Relaxed structures from a DFT study of Rh(cyclo[CCHCHCHCH])(cod) adsorbed on Rh(111)

They can include metastable forms and reference structures, such as a clean host or a free molecule. Learned potentials proposed many of the starting structures, and made any amorphous part.

A slab (C13H16Rh101), relaxed in rev-vdW-DF2 with the first 50 atoms held:
130
Lattice="13.4753 0 0 -6.7377 11.67 0 0 0 25" pbc="T T F"
Rh 0 1.556 6
Rh 2.695 1.556 6
Rh 5.39 1.556 6
Rh 8.085 1.556 6
Rh 10.78 1.556 6
Rh -1.347 3.89 6
Rh 1.348 3.89 6
Rh 4.043 3.89 6
Rh 6.738 3.89 6
Rh 9.433 3.89 6
Rh -2.695 6.224 6
Rh 0 6.224 6
Rh 2.695 6.224 6
Rh 5.39 6.224 6
Rh 8.085 6.224 6
Rh -4.043 8.558 6
Rh -1.347 8.558 6
Rh 1.348 8.558 6
Rh 4.043 8.558 6
Rh 6.738 8.558 6
Rh -5.39 10.892 6
Rh -2.695 10.892 6
Rh 0 10.892 6
Rh 2.695 10.892 6
Rh 5.39 10.892 6
Rh 1.348 0.778 8.2
Rh 4.043 0.778 8.2
Rh 6.738 0.778 8.2
Rh 9.433 0.778 8.2
Rh 12.128 0.778 8.2
Rh 0 3.112 8.2
Rh 2.695 3.112 8.2
Rh 5.39 3.112 8.2
Rh 8.085 3.112 8.2
Rh 10.78 3.112 8.2
Rh -1.347 5.446 8.2
Rh 1.348 5.446 8.2
Rh 4.043 5.446 8.2
Rh 6.738 5.446 8.2
Rh 9.433 5.446 8.2
Rh -2.695 7.78 8.2
Rh 0 7.78 8.2
Rh 2.695 7.78 8.2
Rh 5.39 7.78 8.2
Rh 8.085 7.78 8.2
Rh -4.043 10.114 8.2
Rh -1.347 10.114 8.2
Rh 1.348 10.114 8.2
Rh 4.043 10.114 8.2
Rh 6.738 10.114 8.2
Rh 2.696 -0.001 10.354
Rh 5.392 0.008 10.358
Rh 8.083 0.011 10.362
Rh 10.776 0.002 10.358
Rh 13.473 0 10.357
Rh 1.348 2.338 10.36
Rh 4.047 2.346 10.36
Rh 9.426 2.349 10.38
Rh 12.122 2.337 10.356
Rh 6.739 2.357 10.381
Rh -0.001 4.668 10.36
Rh 2.699 4.688 10.384
Rh 5.405 4.675 10.368
Rh 8.084 4.671 10.38
Rh 10.766 4.664 10.377
Rh -1.354 6.994 10.368
Rh 1.361 6.992 10.384
Rh 4.034 6.998 10.371
Rh 6.766 6.994 10.368
Rh 9.426 6.994 10.377
Rh -2.695 9.331 10.356
Rh 0.002 9.33 10.36
Rh 2.693 9.331 10.357
Rh 5.392 9.327 10.359
Rh 8.085 9.331 10.354
Rh -0.004 1.546 12.527
Rh 2.688 1.532 12.522
Rh 5.371 1.535 12.531
Rh 8.071 1.519 12.521
Rh 10.788 1.544 12.527
Rh 4 3.841 12.505
Rh -1.347 3.876 12.529
Rh 1.329 3.876 12.535
Rh -2.662 6.245 12.529
Rh -0.006 6.213 12.528
Rh 5.372 6.286 12.48
Rh -4.037 8.584 12.527
Rh -1.344 8.564 12.53
Rh 1.347 8.562 12.533
Rh 4.037 8.579 12.524
Rh 6.741 8.582 12.524
Rh -5.391 10.895 12.526
Rh -2.694 10.888 12.53
Rh -0.004 10.879 12.53
Rh 2.692 10.891 12.531
Rh 5.388 10.893 12.528
Rh 9.426 3.863 12.623
Rh 6.72 3.884 12.714
Rh 8.095 6.248 12.676
Rh 2.703 6.193 12.769
C 7.493 3.668 14.742
C 8.921 4.072 14.684
C 6.667 4.853 14.715
Rh 4.706 5.156 14.67
C 8.932 5.538 14.717
C 7.581 6.026 14.728
H 2.011 7.427 14.661
H 1.704 3.61 14.844
H 9.801 6.117 15.038
C 2.553 6.499 14.974
H 4.296 7.729 15.023
H 7.179 2.696 15.129
H 7.281 6.999 15.124
H 9.689 3.5 15.215
H 0.633 5.609 15.334
H 3.806 2.764 15.482
C 3.869 6.843 15.532
C 2.078 4.085 15.78
C 1.65 5.564 15.761
C 3.551 3.757 15.874
H 1.546 3.555 16.596
C 4.479 4.369 16.733
H 1.562 5.956 16.792
H 5.39 3.809 16.962
C 4.183 6.86 17.02
H 5.208 7.252 17.125
H 3.521 7.59 17.528
C 4.106 5.48 17.695
H 3.095 5.297 18.093
H 4.785 5.459 18.56

A slab (C13H16Rh101), relaxed in rev-vdW-DF2 with the first 50 atoms held:
130
Lattice="13.4753 0 0 -6.7377 11.67 0 0 0 25" pbc="T T F"
Rh 0 1.556 6
Rh 2.695 1.556 6
Rh 5.39 1.556 6
Rh 8.085 1.556 6
Rh 10.78 1.556 6
Rh -1.347 3.89 6
Rh 1.348 3.89 6
Rh 4.043 3.89 6
Rh 6.738 3.89 6
Rh 9.433 3.89 6
Rh -2.695 6.224 6
Rh 0 6.224 6
Rh 2.695 6.224 6
Rh 5.39 6.224 6
Rh 8.085 6.224 6
Rh -4.043 8.558 6
Rh -1.347 8.558 6
Rh 1.348 8.558 6
Rh 4.043 8.558 6
Rh 6.738 8.558 6
Rh -5.39 10.892 6
Rh -2.695 10.892 6
Rh 0 10.892 6
Rh 2.695 10.892 6
Rh 5.39 10.892 6
Rh 1.348 0.778 8.2
Rh 4.043 0.778 8.2
Rh 6.738 0.778 8.2
Rh 9.433 0.778 8.2
Rh 12.128 0.778 8.2
Rh 0 3.112 8.2
Rh 2.695 3.112 8.2
Rh 5.39 3.112 8.2
Rh 8.085 3.112 8.2
Rh 10.78 3.112 8.2
Rh -1.347 5.446 8.2
Rh 1.348 5.446 8.2
Rh 4.043 5.446 8.2
Rh 6.738 5.446 8.2
Rh 9.433 5.446 8.2
Rh -2.695 7.78 8.2
Rh 0 7.78 8.2
Rh 2.695 7.78 8.2
Rh 5.39 7.78 8.2
Rh 8.085 7.78 8.2
Rh -4.043 10.114 8.2
Rh -1.347 10.114 8.2
Rh 1.348 10.114 8.2
Rh 4.043 10.114 8.2
Rh 6.738 10.114 8.2
Rh 8.085 0.002 10.358
Rh 10.781 0 10.358
Rh -1.349 2.337 10.359
Rh 1.348 2.333 10.358
Rh 4.044 2.334 10.36
Rh 6.738 2.345 10.375
Rh 9.434 2.343 10.36
Rh -2.696 4.686 10.382
Rh -0.003 4.67 10.357
Rh 2.698 4.668 10.359
Rh 5.397 4.674 10.361
Rh 8.089 4.669 10.356
Rh -4.043 7.001 10.38
Rh -1.361 6.998 10.378
Rh 1.345 7.002 10.358
Rh 4.041 7.005 10.36
Rh 6.739 7.004 10.361
Rh -5.376 9.324 10.386
Rh -2.708 9.324 10.38
Rh -0.011 9.329 10.365
Rh 2.697 9.335 10.359
Rh 5.4 9.333 10.363
Rh -6.735 11.665 10.361
Rh -4.043 11.664 10.358
Rh -1.349 11.666 10.359
Rh 8.088 1.546 12.533
Rh 10.786 1.545 12.531
Rh 0.003 1.555 12.531
Rh 2.696 1.556 12.531
Rh 5.395 1.55 12.533
Rh 9.441 3.843 12.515
Rh -1.328 3.874 12.526
Rh 1.352 3.887 12.527
Rh 4.038 3.877 12.523
Rh 0.026 6.213 12.524
Rh 2.708 6.229 12.525
Rh -1.31 8.58 12.52
Rh 1.358 8.559 12.53
Rh 4.044 8.559 12.529
Rh 6.707 8.588 12.53
Rh -5.389 10.913 12.53
Rh -2.69 10.914 12.531
Rh 0.011 10.897 12.531
Rh 2.698 10.892 12.532
Rh 5.386 10.898 12.53
Rh 6.737 3.871 12.57
Rh 5.382 6.222 12.561
Rh 8.047 6.198 12.567
Rh -2.663 6.212 12.686
Rh -4.04 8.584 12.708
C 8.59 6.486 14.511
H 4.201 4.358 14.662
C 9.951 5.914 14.655
C -2.567 6.982 14.749
C 8.767 7.958 14.676
Rh 6.74 5.638 14.797
C -3.306 8.257 14.765
H 10.144 4.896 15.001
H 7.972 8.609 15.044
H -1.563 6.883 15.164
H -2.886 9.17 15.19
H 4.27 6.616 15.277
H 6.736 2.357 15.408
C 4.794 4.585 15.568
H 8.521 3.88 15.746
C 4.838 5.928 15.918
H 4.507 2.542 16.081
C 7.547 4.158 16.164
C 6.609 2.989 16.304
C 5.125 3.388 16.42
C 7.477 5.376 16.872
H 8.408 5.945 16.953
H 5.496 7.539 17.136
H 6.914 2.366 17.168
C 5.232 6.477 17.267
H 4.847 3.579 17.468
C 6.422 5.735 17.902
H 4.354 6.463 17.942
H 6.082 4.831 18.428
H 6.877 6.381 18.668

A slab (C13H16Rh101), relaxed in rev-vdW-DF2 with the first 50 atoms held:
130
Lattice="13.4753 0 0 -6.7377 11.67 0 0 0 25" pbc="T T F"
Rh 0 1.556 6
Rh 2.695 1.556 6
Rh 5.39 1.556 6
Rh 8.085 1.556 6
Rh 10.78 1.556 6
Rh -1.347 3.89 6
Rh 1.348 3.89 6
Rh 4.043 3.89 6
Rh 6.738 3.89 6
Rh 9.433 3.89 6
Rh -2.695 6.224 6
Rh 0 6.224 6
Rh 2.695 6.224 6
Rh 5.39 6.224 6
Rh 8.085 6.224 6
Rh -4.043 8.558 6
Rh -1.347 8.558 6
Rh 1.348 8.558 6
Rh 4.043 8.558 6
Rh 6.738 8.558 6
Rh -5.39 10.892 6
Rh -2.695 10.892 6
Rh 0 10.892 6
Rh 2.695 10.892 6
Rh 5.39 10.892 6
Rh 1.348 0.778 8.2
Rh 4.043 0.778 8.2
Rh 6.738 0.778 8.2
Rh 9.433 0.778 8.2
Rh 12.128 0.778 8.2
Rh 0 3.112 8.2
Rh 2.695 3.112 8.2
Rh 5.39 3.112 8.2
Rh 8.085 3.112 8.2
Rh 10.78 3.112 8.2
Rh -1.347 5.446 8.2
Rh 1.348 5.446 8.2
Rh 4.043 5.446 8.2
Rh 6.738 5.446 8.2
Rh 9.433 5.446 8.2
Rh -2.695 7.78 8.2
Rh 0 7.78 8.2
Rh 2.695 7.78 8.2
Rh 5.39 7.78 8.2
Rh 8.085 7.78 8.2
Rh -4.043 10.114 8.2
Rh -1.347 10.114 8.2
Rh 1.348 10.114 8.2
Rh 4.043 10.114 8.2
Rh 6.738 10.114 8.2
Rh -1.338 11.666 10.346
Rh 10.783 0.001 10.359
Rh -1.345 2.345 10.366
Rh 1.347 2.337 10.359
Rh 4.043 2.334 10.358
Rh 6.741 2.335 10.357
Rh 9.438 2.338 10.359
Rh -2.691 4.68 10.372
Rh -0.003 4.684 10.38
Rh 2.69 4.672 10.356
Rh 5.39 4.669 10.358
Rh 8.091 4.671 10.358
Rh -4.024 6.988 10.358
Rh -1.347 7.007 10.382
Rh 1.328 6.998 10.387
Rh 4.036 7.002 10.36
Rh 6.744 7.003 10.36
Rh -5.379 9.338 10.372
Rh -2.679 9.325 10.386
Rh -0.012 9.326 10.375
Rh 2.682 9.329 10.367
Rh 5.392 9.336 10.359
Rh -6.732 11.668 10.366
Rh -4.041 11.661 10.37
Rh 1.344 11.665 10.359
Rh 0.008 1.549 12.534
Rh 2.691 1.568 12.533
Rh 5.398 1.569 12.527
Rh 8.092 1.562 12.532
Rh 10.782 1.55 12.532
Rh -1.348 3.849 12.523
Rh 1.364 3.882 12.527
Rh 4.049 3.894 12.528
Rh 6.736 3.889 12.527
Rh 9.423 3.879 12.532
Rh 2.716 6.217 12.525
Rh 5.387 6.222 12.53
Rh 8.072 6.212 12.529
Rh -4.116 8.517 12.521
Rh 1.37 8.587 12.524
Rh 4.043 8.56 12.532
Rh 6.719 8.557 12.532
Rh 0.013 10.928 12.527
Rh 2.707 10.902 12.532
Rh 5.395 10.89 12.533
Rh -2.685 10.975 12.529
Rh -2.719 6.225 12.604
Rh -5.37 10.884 12.57
Rh 0.009 6.202 12.697
Rh -1.351 8.594 12.744
C -2.224 6.559 14.637
Rh -3.243 9.588 14.64
C -0.922 5.87 14.715
C -1.933 8.019 14.668
C -0.491 8.176 14.746
C 0.13 6.843 14.766
H 3.93 0.566 15.135
H -0.819 4.84 15.061
H 0.029 9.06 15.116
H -3.092 6.136 15.155
H 1.126 6.661 15.173
H 7.673 8.901 15.169
H -6.039 11.268 15.382
C -5.082 9.425 15.811
H -1.066 10.787 15.795
C -3.071 11.471 15.875
H -4.164 7.56 16.24
C -2.047 10.599 16.247
C -5.509 10.808 16.236
H 2.09 1.103 16.489
C -4.118 8.631 16.453
C 2.394 0.058 16.656
H 7.22 10.727 17.051
H -1.264 8.961 17.35
C -2.047 9.725 17.476
C -3.395 9.019 17.73
H -4.141 11.631 17.734
H -3.213 8.111 18.324
H -4.053 9.655 18.341
H -1.753 10.32 18.363

A slab (C13H16Rh101), relaxed in rev-vdW-DF2 with the first 50 atoms held:
130
Lattice="13.4753 0 0 -6.7377 11.67 0 0 0 25" pbc="T T F"
Rh 0 1.556 6
Rh 2.695 1.556 6
Rh 5.39 1.556 6
Rh 8.085 1.556 6
Rh 10.78 1.556 6
Rh -1.347 3.89 6
Rh 1.348 3.89 6
Rh 4.043 3.89 6
Rh 6.738 3.89 6
Rh 9.433 3.89 6
Rh -2.695 6.224 6
Rh 0 6.224 6
Rh 2.695 6.224 6
Rh 5.39 6.224 6
Rh 8.085 6.224 6
Rh -4.043 8.558 6
Rh -1.347 8.558 6
Rh 1.348 8.558 6
Rh 4.043 8.558 6
Rh 6.738 8.558 6
Rh -5.39 10.892 6
Rh -2.695 10.892 6
Rh 0 10.892 6
Rh 2.695 10.892 6
Rh 5.39 10.892 6
Rh 1.348 0.778 8.2
Rh 4.043 0.778 8.2
Rh 6.738 0.778 8.2
Rh 9.433 0.778 8.2
Rh 12.128 0.778 8.2
Rh 0 3.112 8.2
Rh 2.695 3.112 8.2
Rh 5.39 3.112 8.2
Rh 8.085 3.112 8.2
Rh 10.78 3.112 8.2
Rh -1.347 5.446 8.2
Rh 1.348 5.446 8.2
Rh 4.043 5.446 8.2
Rh 6.738 5.446 8.2
Rh 9.433 5.446 8.2
Rh -2.695 7.78 8.2
Rh 0 7.78 8.2
Rh 2.695 7.78 8.2
Rh 5.39 7.78 8.2
Rh 8.085 7.78 8.2
Rh -4.043 10.114 8.2
Rh -1.347 10.114 8.2
Rh 1.348 10.114 8.2
Rh 4.043 10.114 8.2
Rh 6.738 10.114 8.2
Rh -1.346 2.338 10.36
Rh 1.35 2.345 10.362
Rh 4.041 2.34 10.359
Rh 6.735 2.334 10.356
Rh 9.431 2.334 10.357
Rh -2.694 4.67 10.359
Rh 0.008 4.675 10.367
Rh 2.701 4.692 10.384
Rh 5.39 4.68 10.374
Rh 8.081 4.671 10.359
Rh -1.344 7.004 10.364
Rh 1.355 7.006 10.368
Rh 4.054 7.006 10.367
Rh 6.729 7.01 10.391
Rh 9.427 7.002 10.364
Rh -2.702 9.331 10.368
Rh -0.004 9.328 10.361
Rh 2.691 9.332 10.36
Rh 5.389 9.331 10.37
Rh 8.063 9.325 10.384
Rh -4.05 11.662 10.364
Rh -1.352 11.664 10.361
Rh 1.344 11.663 10.358
Rh 4.04 11.666 10.36
Rh 6.735 11.666 10.357
Rh 2.69 1.539 12.533
Rh 5.391 1.538 12.531
Rh 0.003 1.561 12.532
Rh 8.086 1.553 12.528
Rh 10.78 1.563 12.529
Rh 4.041 3.836 12.518
Rh -1.345 3.891 12.531
Rh 1.35 3.873 12.539
Rh 6.754 3.854 12.521
Rh 9.441 3.882 12.529
Rh -2.688 6.22 12.532
Rh 8.121 6.209 12.526
Rh -4.057 8.554 12.538
Rh -1.368 8.561 12.537
Rh 4.034 8.595 12.511
Rh -5.4 10.888 12.537
Rh -2.701 10.891 12.534
Rh -0.003 10.888 12.531
Rh 2.685 10.915 12.526
Rh 5.397 10.93 12.524
Rh -0.013 6.229 12.563
Rh 2.683 6.223 12.602
Rh 1.339 8.591 12.576
Rh 5.433 6.148 12.659
Rh 6.697 8.56 12.696
C 3.534 7.093 14.477
C 4.255 8.388 14.567
C 4.588 6.07 14.655
Rh 1.432 7.014 14.698
C 5.718 8.148 14.67
C 5.877 6.696 14.75
H 4.381 5.045 14.972
H -0.733 8.596 15.033
H 3.798 9.27 15.024
H 6.775 6.213 15.137
H 0.859 4.437 15.271
H 6.361 8.818 15.255
H -1.363 5.292 15.407
H 1.351 9.51 15.7
C -0.182 8.021 15.794
C 0.701 5.334 15.886
C 1.065 8.562 16.174
C -0.736 5.588 16.267
H 2.768 5.323 16.389
H -2.089 7.271 16.402
C 1.828 5.856 16.545
C -1.028 7.063 16.611
H -1.025 4.922 17.104
H 2.846 8.556 17.334
C 1.8 8.231 17.451
H -0.882 7.254 17.686
C 1.775 6.728 17.788
H 1.388 8.825 18.291
H 0.882 6.477 18.378
H 2.639 6.489 18.427
